Relaxed point defects in NdIO5 (C2/c)

Each is one defect in a periodic cell, named by the atoms that it adds and removes. Nearby atoms may have rearranged, and its site needn't be the most stable one. Unless it was free, the lattice is the bulk crystal's, which may come from another functional.

Zr in place of one Nd atom (I10Nd9O50Zr, charge -1), loosely relaxed in r2SCAN:
70
Lattice="3.291 6.5527 -6.9524 -4.5342 9.8291 -0.0112 5.7774 6.5527 6.9747" pbc="T T T"
I 3.297 6.619 -6.92
O 2.552 7.174 -5.156
Zr 2.477 9.553 -5.213
O 4.465 9.7 -4.29
O 0.001 12.925 -4.179
O 1.894 11.188 -3.755
O 1.809 4.775 -3.712
O 1.777 17.794 -3.727
I 1.668 6.608 -3.48
I 6.114 9.814 -3.521
I 1.671 13.048 -3.503
O 1.597 8.49 -3.337
O 1.473 14.898 -3.295
O 3.334 13.156 -2.818
O 3.25 6.647 -2.622
O -1.331 9.938 -2.563
O 5.39 15.888 -1.878
O 5.323 9.306 -1.78
Nd 0.81 10.073 -1.775
Nd 5.382 13.396 -1.756
Nd 0.832 16.634 -1.763
Nd 0.794 3.56 -1.726
O 0.819 6.048 -1.72
O 0.98 12.55 -1.717
O -1.557 13.167 -0.938
O -1.638 6.526 -0.82
O 2.885 9.9 -0.78
O 2.858 16.499 -0.79
O 7.439 13.291 -0.709
O 0.128 8.354 -0.234
O 4.719 11.658 -0.248
O 0.191 14.926 -0.224
O 0.167 1.951 -0.066
O 4.627 18.42 -0.137
I -0.03 6.509 0.001
I 4.526 9.83 -0.022
I 0 13.084 -0.026
I 4.504 16.392 -0.012
O 4.313 14.407 0.098
O 4.352 7.981 0.182
O -0.184 11.247 0.168
O -0.162 4.646 0.294
O 4.335 21.181 0.288
O 6.163 9.729 0.743
O -2.871 9.81 0.735
O 1.586 6.47 0.813
O 1.572 13.009 0.859
O 6.615 16.097 0.994
O -0.944 13.588 1.645
Nd 3.716 6.276 1.723
O -0.916 7.041 1.685
Nd -0.8 9.542 1.72
O 3.746 10.37 1.706
Nd 3.725 12.884 1.717
Nd 3.688 19.392 1.763
O 3.701 16.882 1.89
O 1.303 9.723 2.568
O 5.813 13.145 2.731
O 1.231 16.28 2.722
O 3.125 7.988 3.203
O 3.063 14.555 3.327
I 2.904 9.835 3.431
I 2.863 16.402 3.521
O 2.653 5.103 3.624
O 2.686 11.676 3.647
O 2.643 18.249 3.744
O 4.552 9.958 4.195
O -0.064 13.188 4.169
Nd 1.994 13.366 5.238
O 1.978 15.913 5.245

Zr in place of one Nd atom (I10Nd9O50Zr, atomic moments summing to 0.9 μB), loosely relaxed in r2SCAN:
70
Lattice="3.291 6.5527 -6.9524 -4.5342 9.8291 -0.0112 5.7774 6.5527 6.9747" pbc="T T T"
O 2.516 7.194 -5.187
Zr 2.449 9.579 -5.237
O 4.406 9.693 -4.334
O -0.006 12.927 -4.191
O 1.881 11.18 -3.794
O 1.834 4.786 -3.721
O 1.73 17.797 -3.74
I 1.679 6.62 -3.484
I 6.072 9.808 -3.535
I 1.66 13.048 -3.511
O 1.589 8.52 -3.394
O 1.47 14.897 -3.292
O 3.318 13.14 -2.808
O 3.263 6.692 -2.635
O -1.326 9.923 -2.584
O 5.274 9.306 -1.802
Nd 0.81 10.068 -1.779
Nd 5.363 13.377 -1.755
O 5.455 15.88 -1.772
Nd 0.819 3.561 -1.731
O 0.829 6.048 -1.717
O 0.968 12.538 -1.73
Nd 0.884 16.625 -1.731
O -1.556 13.142 -0.927
O -1.643 6.541 -0.834
O 2.866 9.899 -0.758
O 2.951 16.499 -0.77
O 7.428 13.267 -0.726
O 0.13 8.356 -0.227
O 4.694 11.663 -0.227
O 0.18 14.922 -0.222
O 0.105 1.972 -0.072
O 4.786 18.314 -0.108
I -0.007 0.072 0.018
I -0.042 6.512 -0.004
I 4.512 9.824 -0.018
I 0.007 13.078 -0.023
I 4.601 16.383 0.034
O 4.353 7.977 0.185
O -0.159 11.242 0.183
O 4.417 14.468 0.186
O -0.201 4.637 0.288
O 4.352 21.172 0.268
O 6.17 9.731 0.707
O -2.885 9.845 0.719
O 1.567 6.443 0.818
O 1.589 13.027 0.85
O 6.483 16.189 0.934
Nd 3.702 6.277 1.723
O -0.921 7.044 1.685
Nd -0.803 9.542 1.721
O 3.736 10.348 1.729
Nd 3.723 12.856 1.749
O -0.954 13.584 1.655
Nd 3.693 19.398 1.755
O 3.773 16.876 1.855
O 1.284 9.718 2.672
O 5.813 13.143 2.75
O 1.263 16.292 2.668
O 3.116 7.978 3.251
O 3.05 14.544 3.328
I 2.917 9.828 3.466
I 2.871 16.398 3.505
O 2.6 5.091 3.609
O 2.701 11.674 3.673
O 2.673 18.251 3.701
O 4.569 9.953 4.207
O -0.111 13.181 4.186
Nd 1.984 13.378 5.213
O 1.97 15.93 5.218

Zr in place of one Nd atom (I20Nd19O100Zr, charge +1), loosely relaxed in r2SCAN:
140
Lattice="-10.3116 3.2764 -6.9859 0 -13.1054 0 -12.3593 0 6.9301" pbc="T T T"
I -10.319 -9.741 -6.966
O -10.556 -5.184 -6.663
O -10.491 1.523 -6.737
O -11.157 -2.756 -5.259
Nd -11.139 -0.247 -5.252
O -11.111 -9.168 -5.241
Zr -11.13 -6.778 -5.248
O -9.236 -6.687 -4.37
O -13.55 -9.786 -4.273
O -13.577 -3.412 -4.309
O -9.055 -0.084 -4.282
O -11.737 -5.185 -3.85
O -7.364 -8.39 -3.746
O -7.255 -1.844 -3.688
O -11.749 1.52 -3.749
I -11.911 -9.743 -3.517
O -12.004 -7.828 -3.461
I -16.469 -6.56 -3.515
I -7.552 -6.559 -3.549
I -11.948 -3.306 -3.546
I -7.429 0.002 -3.494
O -7.769 -4.732 -3.365
O -16.644 -4.713 -3.336
O -12.123 -1.457 -3.323
O -16.659 1.841 -3.334
O -7.61 1.851 -3.297
O -5.915 -6.454 -2.752
O -10.33 -3.257 -2.756
O -10.305 -9.658 -2.701
O -14.863 -6.487 -2.694
O -14.854 0.089 -2.748
O -5.805 0.098 -2.701
O -12.747 -10.259 -1.788
Nd -17.314 -9.57 -1.786
O -17.316 -7.056 -1.785
O -8.348 -7.057 -1.818
Nd -12.761 -6.284 -1.806
Nd -3.776 -6.286 -1.794
O -12.755 -3.825 -1.821
O -3.718 -3.778 -1.764
Nd -17.315 -3.017 -1.784
Nd -8.261 -3.006 -1.75
O -17.312 -0.506 -1.785
O -8.249 -0.501 -1.757
Nd -12.754 0.287 -1.804
Nd -3.711 0.263 -1.768
O -3.605 -10.335 -1.692
Nd -8.169 -9.563 -1.714
O -19.77 -6.497 -0.873
O -15.209 -3.189 -0.859
O -15.218 -9.73 -0.838
O -6.037 -9.718 -0.76
O -10.727 -6.451 -0.765
O -1.661 -6.53 -0.787
O -6.162 -3.19 -0.819
O -19.771 0.095 -0.827
O -10.682 0.11 -0.807
O -1.619 0.171 -0.782
O -13.408 -1.432 -0.266
O -8.873 -11.25 -0.206
O -13.422 -7.965 -0.238
O -4.186 -8.006 -0.151
O -17.997 -4.714 -0.239
O -8.905 -4.702 -0.206
O -4.35 -1.431 -0.214
O -17.963 1.844 -0.234
I -18.162 -6.561 -0.055
I -13.592 -3.275 -0.058
I -13.595 -9.81 -0.046
I -4.403 -9.833 0.039
I -0.048 -6.579 0.015
I -9.089 -6.545 -0.016
I -4.536 -3.278 -0.026
I -18.142 -0.003 -0.045
I -9.058 0.01 -0.013
O -18.313 -8.406 0.148
O -13.774 -5.115 0.143
O -18.326 -1.848 0.147
O -13.758 1.443 0.119
O -4.592 -11.663 0.236
O -9.25 -8.391 0.171
O -4.715 -5.126 0.165
O -9.246 -1.834 0.183
O -21.037 -9.786 0.704
O -7.427 -6.652 0.697
O -21.091 -3.403 0.736
O -11.963 -3.362 0.718
O -16.517 -0.092 0.742
O -11.983 -9.898 0.767
O -16.563 -6.623 0.786
O -2.911 -3.368 0.765
O -7.423 -0.08 0.762
O -2.72 -9.969 0.857
Nd -18.958 -10.101 1.692
Nd -9.892 -10.081 1.73
O -14.459 -9.318 1.683
Nd -14.429 -6.805 1.685
Nd -5.353 -6.82 1.715
O -19.087 -6.059 1.66
O -9.869 -6.046 1.744
Nd -18.988 -3.539 1.689
Nd -9.899 -3.531 1.74
O -14.421 -2.769 1.681
O -5.355 -2.777 1.715
Nd -14.413 -0.255 1.674
Nd -5.335 -0.271 1.735
O -18.966 0.504 1.698
O -9.881 0.514 1.725
O -5.23 -9.335 1.758
O -7.755 -9.906 2.627
O -16.882 -3.366 2.642
O -16.9 -9.92 2.727
O -12.349 -6.637 2.682
O -7.801 -3.369 2.676
O -12.337 -0.071 2.66
O -15.064 -11.664 3.236
O -15.077 -5.118 3.242
O -5.993 -11.68 3.273
O -10.54 -8.39 3.275
O -5.997 -5.128 3.264
O -10.56 -1.832 3.294
I -15.236 -9.822 3.437
I -15.252 -3.269 3.423
I -10.727 -6.551 3.473
I -6.174 -3.282 3.46
I -10.719 0.021 3.461
O -15.431 -7.979 3.631
O -15.425 -1.423 3.612
O -10.895 -11.241 3.656
O -10.909 -4.706 3.677
O -13.597 -9.72 4.185
O -13.63 -3.175 4.221
O -9.094 0.099 4.247
O -9.113 -6.461 4.283
Nd -11.56 -9.556 5.22
O -11.575 -7.097 5.229
Nd -11.56 -2.988 5.221
O -11.559 -0.428 5.209
O -12.222 -4.729 6.729
O -12.286 -11.104 6.884
